Relaxed surfaces of Ti2AlO (P63/mmc)

Miller indices refer to the conventional cell with roughly a = 2.9 Å, c = 14.0 Å. A slab's termination, or an adsorbate's site, needn't be the most stable one. Unless it was free, the lattice is the bulk crystal's, which may come from another functional.

A (10-10) slab (8 Al, 8 O and 16 Ti atoms), relaxed in r2SCAN:
32
Lattice="2.8924 0 0 0 14.1318 0 0 0 25.5546" pbc="T T F"
Al 1.446 3.533 7.585
Ti 0 1.274 8.335
Ti 0 5.792 8.335
O 1.446 7.148 8.884
O 1.446 14.05 8.884
Ti 0 8.273 9.889
Ti 0 12.924 9.889
Al 0 3.533 9.974
Al 1.446 10.599 10.611
Ti 1.446 1.305 10.682
Ti 1.446 5.761 10.682
O 0 7.069 11.542
O 0 14.129 11.542
Al 1.446 3.533 12.389
Ti 1.446 8.408 12.371
Ti 1.446 12.79 12.371
Ti 0 1.342 13.184
Ti 0 5.724 13.184
Al 0 10.599 13.166
O 1.446 0.003 14.013
O 1.446 7.063 14.013
Al 0 3.533 14.943
Ti 0 8.371 14.873
Ti 0 12.827 14.873
Al 1.446 10.599 15.58
Ti 1.446 1.208 15.666
Ti 1.446 5.858 15.666
O 0 0.082 16.671
O 0 6.984 16.671
Ti 1.446 8.34 17.22
Ti 1.446 12.857 17.22
Al 0 10.599 17.969

A (10-10) slab with H added as an adsorbate (24 Al, 1 H, 24 O and 48 Ti atoms), relaxed in r2SCAN with the first 48 atoms held:
97
Lattice="8.6773 0 0 0 14.1318 0 0 0 25.5546" pbc="T T F"
Al 1.446 3.533 6.335
Al 4.339 3.533 6.335
Al 7.231 3.533 6.335
Ti 0 1.274 7.085
Ti 2.892 1.274 7.085
Ti 5.785 1.274 7.085
Ti 0 5.792 7.085
Ti 2.892 5.792 7.085
Ti 5.785 5.792 7.085
O 1.446 7.148 7.634
O 4.339 7.148 7.634
O 7.231 7.148 7.634
O 1.446 14.05 7.634
O 4.339 14.05 7.634
O 7.231 14.05 7.634
Ti 0 8.273 8.639
Ti 2.892 8.273 8.639
Ti 5.785 8.273 8.639
Ti 0 12.924 8.639
Ti 2.892 12.924 8.639
Ti 5.785 12.924 8.639
Al 0 3.533 8.724
Al 2.892 3.533 8.724
Al 5.785 3.533 8.724
Ti 1.446 1.305 9.432
Ti 4.339 1.305 9.432
Ti 7.231 1.305 9.432
Ti 1.446 5.761 9.432
Ti 4.339 5.761 9.432
Ti 7.231 5.761 9.432
Al 1.446 10.599 9.361
Al 4.339 10.599 9.361
Al 7.231 10.599 9.361
O 0 7.069 10.292
O 2.892 7.069 10.292
O 5.785 7.069 10.292
O 0 14.129 10.292
O 2.892 14.129 10.292
O 5.785 14.129 10.292
Al 1.446 3.533 11.139
Al 4.339 3.533 11.139
Al 7.231 3.533 11.139
Ti 1.446 8.408 11.121
Ti 4.339 8.408 11.121
Ti 7.231 8.408 11.121
Ti 1.446 12.79 11.121
Ti 4.339 12.79 11.121
Ti 7.231 12.79 11.121
Ti 0.001 1.34 11.934
Ti 2.892 1.339 11.931
Ti 5.784 1.34 11.934
Ti 2.892 5.723 11.933
Ti 5.787 5.726 11.938
Ti 8.675 5.726 11.938
Al 2.892 10.598 11.905
Al 5.788 10.599 11.903
Al 8.674 10.599 11.903
O 1.45 -0.001 12.763
O 4.334 -0.001 12.763
O 7.231 0.001 12.759
O 1.45 7.068 12.765
O 4.335 7.068 12.765
O 7.231 7.068 12.763
Ti 2.892 8.373 13.631
Ti 5.789 8.373 13.624
Ti 8.673 8.373 13.624
Ti -0.001 12.829 13.625
Ti 2.892 12.816 13.64
Ti 5.786 12.829 13.625
Al 2.892 3.527 13.679
Al 5.787 3.53 13.686
Al 8.675 3.53 13.686
Al 1.425 10.591 14.301
Al 4.359 10.591 14.301
Al 7.231 10.6 14.325
Ti 1.448 1.217 14.408
Ti 4.337 1.217 14.408
Ti 7.231 1.212 14.409
Ti 1.44 5.841 14.398
Ti 4.345 5.841 14.398
Ti 7.231 5.837 14.409
O 2.892 0.095 15.418
O 5.788 0.096 15.421
O 8.674 0.096 15.421
O 2.892 6.941 15.39
O 0 6.995 15.415
O 5.785 6.995 15.415
Ti 1.457 8.323 15.988
Ti 4.328 8.323 15.988
Ti 7.231 8.352 15.97
Ti 1.433 12.874 15.97
Ti 4.352 12.874 15.97
Ti 7.231 12.857 15.968
Al 2.892 10.699 16.587
Al 5.788 10.604 16.721
Al 8.674 10.604 16.721
H 2.892 8.916 17.161

A (10-10) slab with H added as an adsorbate (24 Al, 1 H, 24 O and 48 Ti atoms), relaxed in r2SCAN with the first 48 atoms held:
97
Lattice="8.6773 0 0 0 14.1318 0 0 0 25.5546" pbc="T T F"
Al 1.446 3.533 6.335
Al 4.339 3.533 6.335
Al 7.231 3.533 6.335
Ti 0 1.274 7.085
Ti 2.892 1.274 7.085
Ti 5.785 1.274 7.085
Ti 0 5.792 7.085
Ti 2.892 5.792 7.085
Ti 5.785 5.792 7.085
O 1.446 7.148 7.634
O 4.339 7.148 7.634
O 7.231 7.148 7.634
O 1.446 14.05 7.634
O 4.339 14.05 7.634
O 7.231 14.05 7.634
Ti 0 8.273 8.639
Ti 2.892 8.273 8.639
Ti 5.785 8.273 8.639
Ti 0 12.924 8.639
Ti 2.892 12.924 8.639
Ti 5.785 12.924 8.639
Al 0 3.533 8.724
Al 2.892 3.533 8.724
Al 5.785 3.533 8.724
Ti 1.446 1.305 9.432
Ti 4.339 1.305 9.432
Ti 7.231 1.305 9.432
Ti 1.446 5.761 9.432
Ti 4.339 5.761 9.432
Ti 7.231 5.761 9.432
Al 1.446 10.599 9.361
Al 4.339 10.599 9.361
Al 7.231 10.599 9.361
O 0 7.069 10.292
O 2.892 7.069 10.292
O 5.785 7.069 10.292
O 0 14.129 10.292
O 2.892 14.129 10.292
O 5.785 14.129 10.292
Al 1.446 3.533 11.139
Al 4.339 3.533 11.139
Al 7.231 3.533 11.139
Ti 1.446 8.408 11.121
Ti 4.339 8.408 11.121
Ti 7.231 8.408 11.121
Ti 1.446 12.79 11.121
Ti 4.339 12.79 11.121
Ti 7.231 12.79 11.121
Ti 0 1.34 11.934
Ti 2.892 1.34 11.934
Ti 5.785 1.34 11.936
Ti 0.007 5.723 11.94
Ti 2.886 5.723 11.94
Ti 5.785 5.725 11.937
Al 0.001 10.598 11.914
Al 2.891 10.598 11.914
Al 5.785 10.599 11.914
O 1.446 -0.001 12.764
O 4.336 0 12.762
O 7.234 0 12.762
O 1.446 7.067 12.787
O 4.332 7.056 12.757
O 7.238 7.056 12.757
Ti 2.902 8.374 13.612
Ti 5.785 8.355 13.608
Ti 8.667 8.374 13.612
Ti 0.002 12.824 13.631
Ti 2.89 12.824 13.631
Ti 5.785 12.835 13.623
Al 0 3.529 13.699
Al 2.892 3.529 13.699
Al 5.785 3.53 13.695
Al 1.446 10.586 14.349
Al 4.355 10.598 14.318
Al 7.215 10.598 14.318
Ti 1.446 1.206 14.415
Ti 4.337 1.197 14.417
Ti 7.232 1.197 14.417
Ti 1.446 5.841 14.423
Ti 4.336 5.859 14.417
Ti 7.233 5.859 14.417
O 0.001 0.076 15.427
O 2.892 0.076 15.427
O 5.785 0.07 15.426
O 0.013 7.01 15.409
O 2.88 7.01 15.409
O 5.785 6.964 15.429
Ti 4.35 8.341 15.942
Ti 7.22 8.341 15.942
Ti 1.446 12.848 15.965
Ti 4.34 12.84 15.977
Ti 7.23 12.84 15.977
Ti 1.446 8.381 16.07
Al 0.003 10.593 16.712
Al 2.89 10.593 16.712
Al 5.785 10.586 16.728
H 1.446 9.499 17.535

A (10-10) slab with N added as an adsorbate (24 Al, 1 N, 24 O and 48 Ti atoms), relaxed in r2SCAN with the first 48 atoms held:
97
Lattice="8.6773 0 0 0 14.1318 0 0 0 25.5546" pbc="T T F"
Al 1.446 3.533 6.335
Al 4.339 3.533 6.335
Al 7.231 3.533 6.335
Ti 0 1.274 7.085
Ti 2.892 1.274 7.085
Ti 5.785 1.274 7.085
Ti 0 5.792 7.085
Ti 2.892 5.792 7.085
Ti 5.785 5.792 7.085
O 1.446 7.148 7.634
O 4.339 7.148 7.634
O 7.231 7.148 7.634
O 1.446 14.05 7.634
O 4.339 14.05 7.634
O 7.231 14.05 7.634
Ti 0 8.273 8.639
Ti 2.892 8.273 8.639
Ti 5.785 8.273 8.639
Ti 0 12.924 8.639
Ti 2.892 12.924 8.639
Ti 5.785 12.924 8.639
Al 0 3.533 8.724
Al 2.892 3.533 8.724
Al 5.785 3.533 8.724
Ti 1.446 1.305 9.432
Ti 4.339 1.305 9.432
Ti 7.231 1.305 9.432
Ti 1.446 5.761 9.432
Ti 4.339 5.761 9.432
Ti 7.231 5.761 9.432
Al 1.446 10.599 9.361
Al 4.339 10.599 9.361
Al 7.231 10.599 9.361
O 0 7.069 10.292
O 2.892 7.069 10.292
O 5.785 7.069 10.292
O 0 14.129 10.292
O 2.892 14.129 10.292
O 5.785 14.129 10.292
Al 1.446 3.533 11.139
Al 4.339 3.533 11.139
Al 7.231 3.533 11.139
Ti 1.446 8.408 11.121
Ti 4.339 8.408 11.121
Ti 7.231 8.408 11.121
Ti 1.446 12.79 11.121
Ti 4.339 12.79 11.121
Ti 7.231 12.79 11.121
Ti 0 1.338 11.933
Ti 2.892 1.34 11.937
Ti 5.786 1.339 11.937
Ti 0 5.729 11.937
Ti 2.891 5.727 11.934
Ti 5.786 5.727 11.934
Al 0 10.601 11.916
Al 2.887 10.597 11.915
Al 5.79 10.597 11.915
O 1.446 7.064 12.768
O 4.339 7.058 12.76
O 7.232 7.064 12.768
O 1.445 14.128 12.763
O 4.339 14.129 12.764
O 7.233 14.128 12.763
Ti 0 8.386 13.625
Ti 2.903 8.362 13.614
Ti 5.775 8.363 13.615
Ti 0 12.826 13.631
Ti 2.888 12.823 13.631
Ti 5.789 12.823 13.631
Al 0 3.533 13.678
Al 2.898 3.538 13.693
Al 5.779 3.538 13.693
Al 4.339 10.597 14.312
Ti 1.445 1.213 14.407
Ti 4.339 1.217 14.409
Ti 7.232 1.213 14.407
Ti 1.457 5.849 14.399
Ti 7.22 5.849 14.399
Ti 4.338 5.877 14.429
Al 1.437 10.587 14.359
Al 7.24 10.587 14.359
O 0 6.991 15.3
O 0 0.09 15.422
O 2.885 0.091 15.419
O 5.793 0.091 15.418
O 2.869 7.013 15.43
O 5.808 7.013 15.43
Ti 4.339 8.339 15.958
Ti 1.449 12.851 15.978
Ti 4.339 12.887 15.964
Ti 7.229 12.851 15.978
Ti 1.397 8.381 16.093
Ti 7.28 8.381 16.093
Al 2.951 10.632 16.703
Al 5.727 10.632 16.703
Al 0 10.721 16.862
N 0 8.902 17.273

A (10-10) slab with N added as an adsorbate (24 Al, 1 N, 24 O and 48 Ti atoms), relaxed in r2SCAN with the first 48 atoms held:
97
Lattice="8.6773 0 0 0 14.1318 0 0 0 25.5546" pbc="T T F"
Al 1.446 3.533 6.335
Al 4.339 3.533 6.335
Al 7.231 3.533 6.335
Ti 0 1.274 7.085
Ti 2.892 1.274 7.085
Ti 5.785 1.274 7.085
Ti 0 5.792 7.085
Ti 2.892 5.792 7.085
Ti 5.785 5.792 7.085
O 1.446 7.148 7.634
O 4.339 7.148 7.634
O 7.231 7.148 7.634
O 1.446 14.05 7.634
O 4.339 14.05 7.634
O 7.231 14.05 7.634
Ti 0 8.273 8.639
Ti 2.892 8.273 8.639
Ti 5.785 8.273 8.639
Ti 0 12.924 8.639
Ti 2.892 12.924 8.639
Ti 5.785 12.924 8.639
Al 0 3.533 8.724
Al 2.892 3.533 8.724
Al 5.785 3.533 8.724
Ti 1.446 1.305 9.432
Ti 4.339 1.305 9.432
Ti 7.231 1.305 9.432
Ti 1.446 5.761 9.432
Ti 4.339 5.761 9.432
Ti 7.231 5.761 9.432
Al 1.446 10.599 9.361
Al 4.339 10.599 9.361
Al 7.231 10.599 9.361
O 0 7.069 10.292
O 2.892 7.069 10.292
O 5.785 7.069 10.292
O 0 14.129 10.292
O 2.892 14.129 10.292
O 5.785 14.129 10.292
Al 1.446 3.533 11.139
Al 4.339 3.533 11.139
Al 7.231 3.533 11.139
Ti 1.446 8.408 11.121
Ti 4.339 8.408 11.121
Ti 7.231 8.408 11.121
Ti 1.446 12.79 11.121
Ti 4.339 12.79 11.121
Ti 7.231 12.79 11.121
Ti 0.013 1.329 11.946
Ti 2.88 1.329 11.946
Ti 5.785 1.354 11.934
Ti 0.013 5.737 11.946
Ti 2.88 5.737 11.946
Ti 5.785 5.712 11.934
Al 0.004 10.599 11.919
Al 2.889 10.599 11.919
Al 5.785 10.599 11.924
O 1.446 0.022 12.8
O 4.333 -0.001 12.752
O 7.237 -0.001 12.752
O 1.446 7.044 12.8
O 4.333 7.067 12.752
O 7.237 7.067 12.752
Al 3.052 3.533 13.626
Al 8.518 3.533 13.626
Ti 0.011 8.36 13.626
Ti 2.881 8.36 13.626
Ti 5.785 8.354 13.639
Ti 0.011 12.838 13.626
Ti 2.881 12.838 13.626
Ti 5.785 12.843 13.639
Al 5.785 3.533 13.781
Al 1.446 10.599 14.341
Al 4.33 10.599 14.334
Al 7.239 10.599 14.334
Ti 4.359 1.171 14.406
Ti 7.21 1.171 14.406
Ti 4.359 5.895 14.406
Ti 7.21 5.895 14.406
Ti 1.446 1.54 14.482
Ti 1.446 5.526 14.482
N 1.446 3.533 14.775
O 0.024 0.127 15.396
O 2.868 0.127 15.396
O 5.785 0.075 15.441
O 0.024 6.939 15.396
O 2.868 6.939 15.396
O 5.785 6.99 15.441
Ti 1.446 8.314 15.959
Ti 4.328 8.336 15.972
Ti 7.242 8.336 15.972
Ti 1.446 12.884 15.959
Ti 4.328 12.862 15.972
Ti 7.242 12.862 15.972
Al 0.01 10.599 16.722
Al 2.882 10.599 16.722
Al 5.785 10.599 16.713

A (10-10) slab with F added as an adsorbate (24 Al, 1 F, 24 O and 48 Ti atoms), relaxed in r2SCAN with the first 48 atoms held:
97
Lattice="8.6773 0 0 0 14.1318 0 0 0 25.5546" pbc="T T F"
Al 1.446 3.533 6.335
Al 4.339 3.533 6.335
Al 7.231 3.533 6.335
Ti 0 1.274 7.085
Ti 2.892 1.274 7.085
Ti 5.785 1.274 7.085
Ti 0 5.792 7.085
Ti 2.892 5.792 7.085
Ti 5.785 5.792 7.085
O 1.446 7.148 7.634
O 4.339 7.148 7.634
O 7.231 7.148 7.634
O 1.446 14.05 7.634
O 4.339 14.05 7.634
O 7.231 14.05 7.634
Ti 0 8.273 8.639
Ti 2.892 8.273 8.639
Ti 5.785 8.273 8.639
Ti 0 12.924 8.639
Ti 2.892 12.924 8.639
Ti 5.785 12.924 8.639
Al 0 3.533 8.724
Al 2.892 3.533 8.724
Al 5.785 3.533 8.724
Ti 1.446 1.305 9.432
Ti 4.339 1.305 9.432
Ti 7.231 1.305 9.432
Ti 1.446 5.761 9.432
Ti 4.339 5.761 9.432
Ti 7.231 5.761 9.432
Al 1.446 10.599 9.361
Al 4.339 10.599 9.361
Al 7.231 10.599 9.361
O 0 7.069 10.292
O 2.892 7.069 10.292
O 5.785 7.069 10.292
O 0 14.129 10.292
O 2.892 14.129 10.292
O 5.785 14.129 10.292
Al 1.446 3.533 11.139
Al 4.339 3.533 11.139
Al 7.231 3.533 11.139
Ti 1.446 8.408 11.121
Ti 4.339 8.408 11.121
Ti 7.231 8.408 11.121
Ti 1.446 12.79 11.121
Ti 4.339 12.79 11.121
Ti 7.231 12.79 11.121
Ti 0.003 1.34 11.933
Ti 2.892 1.336 11.926
Ti 5.782 1.34 11.933
Ti 2.892 5.724 11.926
Ti 5.787 5.73 11.936
Ti 8.675 5.73 11.936
Al 2.892 10.594 11.911
Al 5.789 10.6 11.905
Al 8.673 10.6 11.905
O 7.231 0.003 12.754
O 1.458 7.076 12.767
O 4.326 7.076 12.767
O 7.231 7.071 12.76
O 1.458 14.127 12.765
O 4.327 14.127 12.765
Ti 5.791 8.372 13.627
Ti 8.671 8.372 13.627
Ti 5.786 12.84 13.624
Ti 8.676 12.84 13.624
Al 2.892 3.525 13.662
Al 5.793 3.534 13.682
Al 8.669 3.534 13.682
Ti 2.892 8.38 13.673
Ti 2.892 12.8 13.663
Al 1.395 10.583 14.31
Al 4.39 10.583 14.31
Al 7.231 10.605 14.328
Ti 1.448 1.229 14.401
Ti 4.337 1.229 14.401
Ti 7.231 1.222 14.401
Ti 1.433 5.828 14.375
Ti 4.352 5.828 14.375
Ti 7.231 5.851 14.41
O 2.892 6.906 15.297
O 2.892 0.113 15.412
O 5.799 0.118 15.419
O 8.663 0.118 15.419
O 0.012 7.023 15.418
O 5.773 7.023 15.418
Ti 7.231 8.374 15.974
Ti 1.415 12.915 15.973
Ti 4.37 12.915 15.973
Ti 7.231 12.852 15.966
Ti 1.468 8.286 16.077
Ti 4.316 8.286 16.077
Al 2.892 10.779 16.537
Al 0.011 10.607 16.739
Al 5.773 10.607 16.739
F 2.892 8.109 17.505

A (10-10) slab with F added as an adsorbate (24 Al, 1 F, 24 O and 48 Ti atoms), relaxed in r2SCAN with the first 48 atoms held:
97
Lattice="8.6773 0 0 0 14.1318 0 0 0 25.5546" pbc="T T F"
Al 1.446 3.533 6.335
Al 4.339 3.533 6.335
Al 7.231 3.533 6.335
Ti 0 1.274 7.085
Ti 2.892 1.274 7.085
Ti 5.785 1.274 7.085
Ti 0 5.792 7.085
Ti 2.892 5.792 7.085
Ti 5.785 5.792 7.085
O 1.446 7.148 7.634
O 4.339 7.148 7.634
O 7.231 7.148 7.634
O 1.446 14.05 7.634
O 4.339 14.05 7.634
O 7.231 14.05 7.634
Ti 0 8.273 8.639
Ti 2.892 8.273 8.639
Ti 5.785 8.273 8.639
Ti 0 12.924 8.639
Ti 2.892 12.924 8.639
Ti 5.785 12.924 8.639
Al 0 3.533 8.724
Al 2.892 3.533 8.724
Al 5.785 3.533 8.724
Ti 1.446 1.305 9.432
Ti 4.339 1.305 9.432
Ti 7.231 1.305 9.432
Ti 1.446 5.761 9.432
Ti 4.339 5.761 9.432
Ti 7.231 5.761 9.432
Al 1.446 10.599 9.361
Al 4.339 10.599 9.361
Al 7.231 10.599 9.361
O 0 7.069 10.292
O 2.892 7.069 10.292
O 5.785 7.069 10.292
O 0 14.129 10.292
O 2.892 14.129 10.292
O 5.785 14.129 10.292
Al 1.446 3.533 11.139
Al 4.339 3.533 11.139
Al 7.231 3.533 11.139
Ti 1.446 8.408 11.121
Ti 4.339 8.408 11.121
Ti 7.231 8.408 11.121
Ti 1.446 12.79 11.121
Ti 4.339 12.79 11.121
Ti 7.231 12.79 11.121
Ti 0 1.338 11.93
Ti 2.891 1.34 11.935
Ti 5.786 1.34 11.935
Ti 0 5.725 11.938
Ti 2.891 5.726 11.937
Ti 5.786 5.726 11.937
Al 0 10.596 11.914
Al 2.893 10.6 11.903
Al 5.785 10.6 11.903
O 1.441 -0.001 12.764
O 4.339 -0.001 12.76
O 7.237 -0.001 12.764
O 1.441 7.07 12.762
O 4.339 7.065 12.758
O 7.236 7.07 12.762
Ti 2.897 8.373 13.613
Ti 5.78 8.374 13.613
Ti 0 12.817 13.644
Ti 2.89 12.829 13.63
Ti 5.787 12.829 13.63
Al 0 3.526 13.673
Al 2.894 3.533 13.685
Al 5.784 3.533 13.685
Ti 0 8.369 13.672
Al 1.459 10.59 14.317
Al 4.339 10.604 14.31
Al 7.218 10.59 14.317
Ti 1.444 1.222 14.404
Ti 4.339 1.22 14.405
Ti 7.233 1.222 14.404
Ti 1.444 5.835 14.396
Ti 4.339 5.842 14.403
Ti 7.233 5.835 14.396
O 0 0.103 15.419
O 2.892 0.105 15.421
O 5.785 0.105 15.421
O 0 6.937 15.422
O 2.892 6.997 15.406
O 5.786 6.997 15.406
Ti 1.479 8.327 15.98
Ti 7.199 8.327 15.98
Ti 4.339 8.362 15.956
Ti 1.46 12.874 15.975
Ti 4.339 12.872 15.965
Ti 7.218 12.874 15.975
Al 0 10.723 16.619
Al 2.921 10.621 16.703
Al 5.756 10.621 16.703
F 0 8.912 17.393

A (10-10) slab with F added as an adsorbate (24 Al, 1 F, 24 O and 48 Ti atoms), relaxed in r2SCAN with the first 48 atoms held:
97
Lattice="8.6773 0 0 0 14.1318 0 0 0 25.5546" pbc="T T F"
Al 1.446 3.533 6.335
Al 4.339 3.533 6.335
Al 7.231 3.533 6.335
Ti 0 1.274 7.085
Ti 2.892 1.274 7.085
Ti 5.785 1.274 7.085
Ti 0 5.792 7.085
Ti 2.892 5.792 7.085
Ti 5.785 5.792 7.085
O 1.446 7.148 7.634
O 4.339 7.148 7.634
O 7.231 7.148 7.634
O 1.446 14.05 7.634
O 4.339 14.05 7.634
O 7.231 14.05 7.634
Ti 0 8.273 8.639
Ti 2.892 8.273 8.639
Ti 5.785 8.273 8.639
Ti 0 12.924 8.639
Ti 2.892 12.924 8.639
Ti 5.785 12.924 8.639
Al 0 3.533 8.724
Al 2.892 3.533 8.724
Al 5.785 3.533 8.724
Ti 1.446 1.305 9.432
Ti 4.339 1.305 9.432
Ti 7.231 1.305 9.432
Ti 1.446 5.761 9.432
Ti 4.339 5.761 9.432
Ti 7.231 5.761 9.432
Al 1.446 10.599 9.361
Al 4.339 10.599 9.361
Al 7.231 10.599 9.361
O 0 7.069 10.292
O 2.892 7.069 10.292
O 5.785 7.069 10.292
O 0 14.129 10.292
O 2.892 14.129 10.292
O 5.785 14.129 10.292
Al 1.446 3.533 11.139
Al 4.339 3.533 11.139
Al 7.231 3.533 11.139
Ti 1.446 8.408 11.121
Ti 4.339 8.408 11.121
Ti 7.231 8.408 11.121
Ti 1.446 12.79 11.121
Ti 4.339 12.79 11.121
Ti 7.231 12.79 11.121
Ti 0 1.341 11.938
Ti 2.892 1.341 11.938
Ti 5.785 1.339 11.939
Ti 0.008 5.729 11.936
Ti 2.885 5.729 11.935
Ti 5.785 5.729 11.929
Al 0 10.598 11.916
Al 2.893 10.598 11.916
Al 5.785 10.598 11.909
O 1.446 7.075 12.779
O 4.334 7.061 12.757
O 7.236 7.061 12.757
O 1.446 14.13 12.764
O 4.333 14.129 12.763
O 7.237 14.129 12.763
Ti 2.906 8.376 13.631
Ti 5.785 8.354 13.614
Ti 8.663 8.376 13.631
Ti 0.005 12.821 13.631
Ti 2.887 12.821 13.631
Ti 5.785 12.831 13.62
Al 0.003 3.543 13.7
Al 2.889 3.543 13.7
Al 5.785 3.539 13.693
Al 1.446 10.565 14.348
Al 4.361 10.598 14.325
Al 7.208 10.598 14.325
Ti 1.446 1.204 14.418
Ti 4.338 1.212 14.413
Ti 7.232 1.212 14.413
Ti 1.446 5.893 14.44
Ti 4.342 5.874 14.415
Ti 7.228 5.874 14.415
O 2.896 0.083 15.423
O 5.785 0.085 15.418
O 8.674 0.083 15.423
O 2.899 7.017 15.38
O 5.785 6.981 15.429
O 8.671 7.017 15.38
Ti 4.347 8.357 15.953
Ti 7.223 8.357 15.953
Ti 1.446 12.863 15.973
Ti 4.345 12.856 15.973
Ti 7.224 12.856 15.973
Ti 1.446 8.23 16.294
Al 2.909 10.612 16.708
Al 5.785 10.604 16.745
Al 8.661 10.612 16.708
F 1.447 7.297 17.846
